Relaxed structures: Pm-3m ZrRu(100) on Fm-3m HfC(100)

1 cell of ZrRu(100) on 1 of HfC(100), with [001] along [011]; the film is strained by +0.7% and +0.7% in the plane and −0.1% along its normal. The learned potential PET-MAD placed the film on the substrate, for up to three pairs of terminations. DFT then relaxed up to 6 Å on each side of the interface, with the rest of the substrate held and the rest of the film rigid, and the same atoms of each slab alone.

The interface (5 C, 5 Hf, 4 Ru and 4 Zr atoms), relaxed in r2SCAN+rVV10:
18
Lattice="3.2753 0 0 0 3.2753 0 0 0 35.84" pbc="T T F"
C 1.636 1.635 6.693
Hf 3.275 0 6.774
Hf 1.638 1.639 9.032
C 3.273 3.273 8.978
Hf 0 0 11.31
C 1.638 1.638 11.31
C 0 0 13.621
Hf 1.638 1.637 13.627
Hf 0 0 15.913
C 1.638 1.638 15.873
Ru 1.639 1.638 17.928
Zr 0.002 0 19.338
Ru 1.64 1.638 21.062
Zr 0.003 0 22.606
Ru 1.642 1.638 24.255
Zr 0.009 0.004 25.863
Ru 1.641 1.636 27.558
Zr 0.004 0.003 29.082

The strained slab of Pm-3m ZrRu(100) alone (4 Ru and 4 Zr atoms), relaxed in r2SCAN+rVV10:
8
Lattice="3.2753 0 0 0 3.2753 0 0 0 25.6" pbc="T T F"
Ru 1.644 1.64 7.319
Zr 0.007 0.002 8.62
Ru 1.644 1.64 10.334
Zr 0.006 0.003 11.882
Ru 1.644 1.641 13.515
Zr 0.011 0.006 15.124
Ru 1.644 1.639 16.819
Zr 0.007 0.006 18.343

The interface (5 C, 5 Hf, 4 Ru and 4 Zr atoms), relaxed in r2SCAN+rVV10:
18
Lattice="3.2753 0 0 0 3.2753 0 0 0 35.84" pbc="T T F"
C 1.636 1.635 6.608
Hf 3.275 0 6.689
Hf 1.638 1.639 8.947
C 3.273 3.273 8.893
Hf 0 0 11.225
C 1.638 1.638 11.225
Hf 1.639 1.639 13.511
C 0.001 0.001 13.566
Hf 0.002 0.003 15.771
C 1.64 1.64 15.917
Zr 1.641 1.642 18.202
Ru 0.005 0.006 19.713
Zr 1.643 1.645 21.396
Ru 0.006 0.007 22.963
Zr 1.645 1.646 24.622
Ru 0.005 0.005 26.155
Zr 1.643 1.639 27.942
Ru 0.005 0.002 29.223

The strained slab of Pm-3m ZrRu(100) alone (4 Ru and 4 Zr atoms), relaxed in r2SCAN+rVV10:
8
Lattice="3.2753 0 0 0 3.2753 0 0 0 25.6" pbc="T T F"
Zr 1.648 1.672 7.326
Ru 0.01 0.034 8.818
Zr 1.648 1.672 10.515
Ru 0.01 0.035 12.088
Zr 1.648 1.673 13.742
Ru 0.008 0.032 15.275
Zr 1.647 1.666 17.062
Ru 0.008 0.029 18.343
